Relaxed structures from a DFT study of these cases:
- a single Ag adatom on Cu(111)
- a 2-atom Ag cluster on Cu(111)
- a 3-atom Ag cluster on Cu(111)
- a 4-atom Ag cluster on Cu(111)
- a 5-atom Ag cluster on Cu(111)
- a 6-atom Ag cluster on Cu(111)

They can include metastable forms and reference structures, such as a clean host or a free molecule. Learned potentials proposed many of the starting structures, and made any amorphous part.

A slab (Ag6Cu64), relaxed in r2SCAN+rVV10 with the first 32 atoms held:
70
Lattice="10.0709 0 0 5.0354 8.7217 0 0 0 24.7" pbc="T T F"
Cu 1.259 0.727 2
Cu 3.777 0.727 2
Cu 6.294 0.727 2
Cu 8.812 0.727 2
Cu 2.518 2.907 2
Cu 5.035 2.907 2
Cu 7.553 2.907 2
Cu 10.071 2.907 2
Cu 3.777 5.088 2
Cu 6.294 5.088 2
Cu 8.812 5.088 2
Cu 11.33 5.088 2
Cu 5.035 7.268 2
Cu 7.553 7.268 2
Cu 10.071 7.268 2
Cu 12.589 7.268 2
Cu 2.518 1.454 4.056
Cu 5.035 1.454 4.056
Cu 7.553 1.454 4.056
Cu 10.071 1.454 4.056
Cu 3.777 3.634 4.056
Cu 6.294 3.634 4.056
Cu 8.812 3.634 4.056
Cu 11.33 3.634 4.056
Cu 5.035 5.814 4.056
Cu 7.553 5.814 4.056
Cu 10.071 5.814 4.056
Cu 12.589 5.814 4.056
Cu 6.294 7.995 4.056
Cu 8.812 7.995 4.056
Cu 11.33 7.995 4.056
Cu 13.848 7.995 4.056
Cu 0.023 0.002 6.108
Cu 2.536 0.011 6.081
Cu 5.053 0.011 6.09
Cu 7.579 0.014 6.063
Cu 1.273 2.188 6.098
Cu 3.787 2.185 6.101
Cu 6.312 2.205 6.095
Cu 8.825 2.198 6.107
Cu 2.528 4.367 6.1
Cu 5.024 4.354 6.086
Cu 7.564 4.367 6.065
Cu 10.091 4.37 6.081
Cu 3.807 6.543 6.095
Cu 6.306 6.546 6.065
Cu 11.348 6.549 6.089
Cu 8.845 6.559 6.103
Cu 6.238 5.055 8.048
Cu 1.269 0.744 8.141
Cu 3.78 0.747 8.135
Cu 8.851 0.748 8.127
Cu 6.372 0.766 8.073
Cu 10.092 2.906 8.141
Cu 8.797 5.086 8.07
Cu 11.349 5.079 8.134
Cu 7.545 7.254 8.07
Cu 12.662 7.315 8.073
Cu 2.528 2.912 8.158
Cu 5.042 2.89 8.163
Cu 7.575 2.94 8.183
Cu 3.766 5.101 8.163
Cu 5.076 7.27 8.183
Cu 10.126 7.299 8.162
Ag 7.332 5.686 10.216
Ag 5.23 0.307 10.275
Ag 9.879 4.416 10.286
Ag 11.694 6.554 10.275
Ag 7.507 8.526 10.287
Ag 9.328 6.837 11.634

A slab (Ag6Cu64), relaxed in RPBE with the first 32 atoms held:
70
Lattice="10.3891 0 0 5.1946 8.9972 0 0 0 25.4805" pbc="T T F"
Cu 1.299 0.75 2.063
Cu 3.896 0.75 2.063
Cu 6.493 0.75 2.063
Cu 9.091 0.75 2.063
Cu 2.598 2.999 2.063
Cu 5.194 2.999 2.063
Cu 7.792 2.999 2.063
Cu 10.389 2.999 2.063
Cu 3.896 5.249 2.063
Cu 6.493 5.249 2.063
Cu 9.091 5.249 2.063
Cu 11.688 5.249 2.063
Cu 5.194 7.498 2.063
Cu 7.792 7.498 2.063
Cu 10.389 7.498 2.063
Cu 12.987 7.498 2.063
Cu 2.598 1.5 4.184
Cu 5.194 1.5 4.184
Cu 7.792 1.5 4.184
Cu 10.389 1.5 4.184
Cu 3.896 3.749 4.184
Cu 6.493 3.749 4.184
Cu 9.091 3.749 4.184
Cu 11.688 3.749 4.184
Cu 5.194 5.998 4.184
Cu 7.792 5.998 4.184
Cu 10.389 5.998 4.184
Cu 12.987 5.998 4.184
Cu 6.493 8.248 4.184
Cu 9.091 8.248 4.184
Cu 11.688 8.248 4.184
Cu 14.286 8.248 4.184
Cu 1.299 2.249 6.222
Cu 5.194 0.001 6.293
Cu 7.792 0 6.293
Cu 3.904 2.247 6.264
Cu 9.082 2.247 6.263
Cu 6.493 2.257 6.289
Cu 5.197 4.5 6.292
Cu 7.789 4.5 6.291
Cu 10.387 4.507 6.263
Cu 12.988 4.507 6.263
Cu 3.902 6.744 6.289
Cu 6.493 6.745 6.291
Cu 9.084 6.744 6.289
Cu 11.687 6.747 6.293
Cu 7.798 8.992 6.263
Cu 15.577 8.992 6.263
Cu 1.299 0.787 8.289
Cu 2.564 2.981 8.29
Cu 10.422 2.98 8.289
Cu 6.493 0.745 8.388
Cu 3.886 0.756 8.404
Cu 9.101 0.755 8.403
Cu 5.173 2.966 8.383
Cu 7.815 2.965 8.383
Cu 3.855 5.245 8.383
Cu 6.493 5.248 8.399
Cu 9.13 5.246 8.382
Cu 11.687 5.237 8.403
Cu 5.177 7.533 8.383
Cu 7.809 7.534 8.382
Cu 10.393 7.5 8.388
Cu 12.982 7.5 8.388
Ag 3.637 3.593 10.582
Ag 9.357 3.601 10.581
Ag 6.491 8.551 10.581
Ag 6.497 3.563 10.674
Ag 5.034 6.089 10.674
Ag 7.954 6.093 10.674

A slab (Ag6Cu64), relaxed in PBEsol with the first 32 atoms held:
70
Lattice="10.08 0 0 5.04 8.7295 0 0 0 24.7222" pbc="T T F"
Cu 1.26 0.728 2.002
Cu 3.78 0.728 2.002
Cu 6.3 0.728 2.002
Cu 8.82 0.728 2.002
Cu 2.52 2.91 2.002
Cu 5.04 2.91 2.002
Cu 7.56 2.91 2.002
Cu 10.08 2.91 2.002
Cu 3.78 5.093 2.002
Cu 6.3 5.093 2.002
Cu 8.82 5.093 2.002
Cu 11.34 5.093 2.002
Cu 5.04 7.275 2.002
Cu 7.56 7.275 2.002
Cu 10.08 7.275 2.002
Cu 12.6 7.275 2.002
Cu 2.52 1.455 4.06
Cu 5.04 1.455 4.06
Cu 7.56 1.455 4.06
Cu 10.08 1.455 4.06
Cu 3.78 3.637 4.06
Cu 6.3 3.637 4.06
Cu 8.82 3.637 4.06
Cu 11.34 3.637 4.06
Cu 5.04 5.819 4.06
Cu 7.56 5.819 4.06
Cu 10.08 5.819 4.06
Cu 12.6 5.819 4.06
Cu 6.3 8.002 4.06
Cu 8.82 8.002 4.06
Cu 11.34 8.002 4.06
Cu 13.861 8.002 4.06
Cu 1.26 2.182 6.038
Cu 5.039 0 6.119
Cu 7.561 0 6.119
Cu 3.786 2.176 6.082
Cu 6.3 2.185 6.105
Cu 8.814 2.176 6.082
Cu 5.041 4.365 6.105
Cu 7.559 4.365 6.105
Cu 10.082 4.373 6.082
Cu 12.598 4.373 6.082
Cu 3.782 6.546 6.105
Cu 6.3 6.546 6.105
Cu 8.818 6.546 6.105
Cu 11.34 6.546 6.119
Cu 7.569 8.727 6.082
Cu 15.112 8.727 6.082
Cu 1.26 0.769 8.048
Cu 2.483 2.889 8.047
Cu 10.116 2.889 8.046
Cu 5.018 2.874 8.131
Cu 7.584 2.874 8.13
Cu 3.737 5.09 8.131
Cu 6.3 5.092 8.145
Cu 8.862 5.091 8.13
Cu 5.02 7.312 8.13
Cu 7.58 7.313 8.13
Cu 3.769 0.735 8.182
Cu 6.3 0.723 8.159
Cu 8.832 0.734 8.181
Cu 11.339 5.079 8.182
Cu 10.084 7.277 8.159
Cu 12.596 7.277 8.159
Ag 3.538 3.494 10.235
Ag 9.068 3.499 10.235
Ag 6.298 8.283 10.235
Ag 6.303 3.47 10.323
Ag 4.896 5.901 10.323
Ag 7.705 5.904 10.323

A slab (Ag6Cu64), relaxed in RPBE with the first 32 atoms held:
70
Lattice="10.3891 0 0 5.1946 8.9972 0 0 0 25.4805" pbc="T T F"
Cu 1.299 0.75 2.063
Cu 3.896 0.75 2.063
Cu 6.493 0.75 2.063
Cu 9.091 0.75 2.063
Cu 2.598 2.999 2.063
Cu 5.194 2.999 2.063
Cu 7.792 2.999 2.063
Cu 10.389 2.999 2.063
Cu 3.896 5.249 2.063
Cu 6.493 5.249 2.063
Cu 9.091 5.249 2.063
Cu 11.688 5.249 2.063
Cu 5.194 7.498 2.063
Cu 7.792 7.498 2.063
Cu 10.389 7.498 2.063
Cu 12.987 7.498 2.063
Cu 2.598 1.5 4.184
Cu 5.194 1.5 4.184
Cu 7.792 1.5 4.184
Cu 10.389 1.5 4.184
Cu 3.896 3.749 4.184
Cu 6.493 3.749 4.184
Cu 9.091 3.749 4.184
Cu 11.688 3.749 4.184
Cu 5.194 5.998 4.184
Cu 7.792 5.998 4.184
Cu 10.389 5.998 4.184
Cu 12.987 5.998 4.184
Cu 6.493 8.248 4.184
Cu 9.091 8.248 4.184
Cu 11.688 8.248 4.184
Cu 14.286 8.248 4.184
Cu 7.798 0.004 6.247
Cu 2.608 0.004 6.271
Cu 1.297 2.248 6.302
Cu 3.895 2.241 6.28
Cu 6.49 2.253 6.261
Cu 9.09 2.265 6.27
Cu 5.177 4.489 6.276
Cu 7.782 4.492 6.27
Cu 10.398 4.506 6.271
Cu 12.978 4.503 6.28
Cu 3.897 6.744 6.261
Cu 6.482 6.743 6.271
Cu 9.088 6.747 6.254
Cu 11.679 6.754 6.297
Cu 5.208 8.99 6.27
Cu 10.39 8.987 6.297
Cu 6.535 0.761 8.323
Cu 9.156 0.788 8.309
Cu 6.471 5.236 8.348
Cu 9.042 5.22 8.325
Cu 7.744 7.469 8.327
Cu 13.017 7.529 8.324
Cu 1.325 0.742 8.394
Cu 3.889 0.767 8.396
Cu 2.607 3.005 8.386
Cu 5.194 3.005 8.383
Cu 7.784 2.984 8.406
Cu 10.395 3.025 8.393
Cu 3.9 5.246 8.385
Cu 11.698 5.234 8.398
Cu 5.178 7.499 8.406
Cu 10.345 7.473 8.412
Ag 8.016 0.13 10.569
Ag 5.41 1.445 10.623
Ag 10.212 5.717 10.622
Ag 13.04 6.215 10.624
Ag 8.752 8.248 10.622
Ag 11.172 7.955 12.107

A slab (Ag6Cu64), relaxed in PBEsol with the first 32 atoms held:
70
Lattice="10.08 0 0 5.04 8.7295 0 0 0 24.7222" pbc="T T F"
Cu 1.26 0.728 2.002
Cu 3.78 0.728 2.002
Cu 6.3 0.728 2.002
Cu 8.82 0.728 2.002
Cu 2.52 2.91 2.002
Cu 5.04 2.91 2.002
Cu 7.56 2.91 2.002
Cu 10.08 2.91 2.002
Cu 3.78 5.093 2.002
Cu 6.3 5.093 2.002
Cu 8.82 5.093 2.002
Cu 11.34 5.093 2.002
Cu 5.04 7.275 2.002
Cu 7.56 7.275 2.002
Cu 10.08 7.275 2.002
Cu 12.6 7.275 2.002
Cu 2.52 1.455 4.06
Cu 5.04 1.455 4.06
Cu 7.56 1.455 4.06
Cu 10.08 1.455 4.06
Cu 3.78 3.637 4.06
Cu 6.3 3.637 4.06
Cu 8.82 3.637 4.06
Cu 11.34 3.637 4.06
Cu 5.04 5.819 4.06
Cu 7.56 5.819 4.06
Cu 10.08 5.819 4.06
Cu 12.6 5.819 4.06
Cu 6.3 8.002 4.06
Cu 8.82 8.002 4.06
Cu 11.34 8.002 4.06
Cu 13.861 8.002 4.06
Cu 2.526 0.002 6.092
Cu 7.571 0.006 6.059
Cu 1.258 2.181 6.13
Cu 3.777 2.178 6.101
Cu 6.296 2.19 6.082
Cu 8.82 2.202 6.093
Cu 5.025 4.356 6.1
Cu 7.545 4.356 6.094
Cu 10.085 4.369 6.092
Cu 12.595 4.365 6.101
Cu 3.785 6.54 6.083
Cu 6.285 6.539 6.094
Cu 8.817 6.545 6.076
Cu 11.33 6.551 6.109
Cu 5.057 8.72 6.093
Cu 10.079 8.719 6.109
Cu 3.77 0.748 8.143
Cu 6.342 0.734 8.065
Cu 8.895 0.771 8.063
Cu 5.039 2.92 8.148
Cu 3.788 5.086 8.149
Cu 6.276 5.078 8.126
Cu 8.761 5.061 8.082
Cu 11.351 5.074 8.144
Cu 7.504 7.239 8.083
Cu 12.626 7.308 8.065
Cu 1.289 0.717 8.17
Cu 2.53 2.916 8.165
Cu 7.55 2.889 8.185
Cu 10.086 2.939 8.169
Cu 5.017 7.276 8.185
Cu 10.045 7.255 8.17
Ag 7.771 0.123 10.213
Ag 5.255 1.383 10.271
Ag 9.912 5.557 10.268
Ag 12.64 6.044 10.272
Ag 8.505 7.997 10.268
Ag 10.842 7.718 11.654
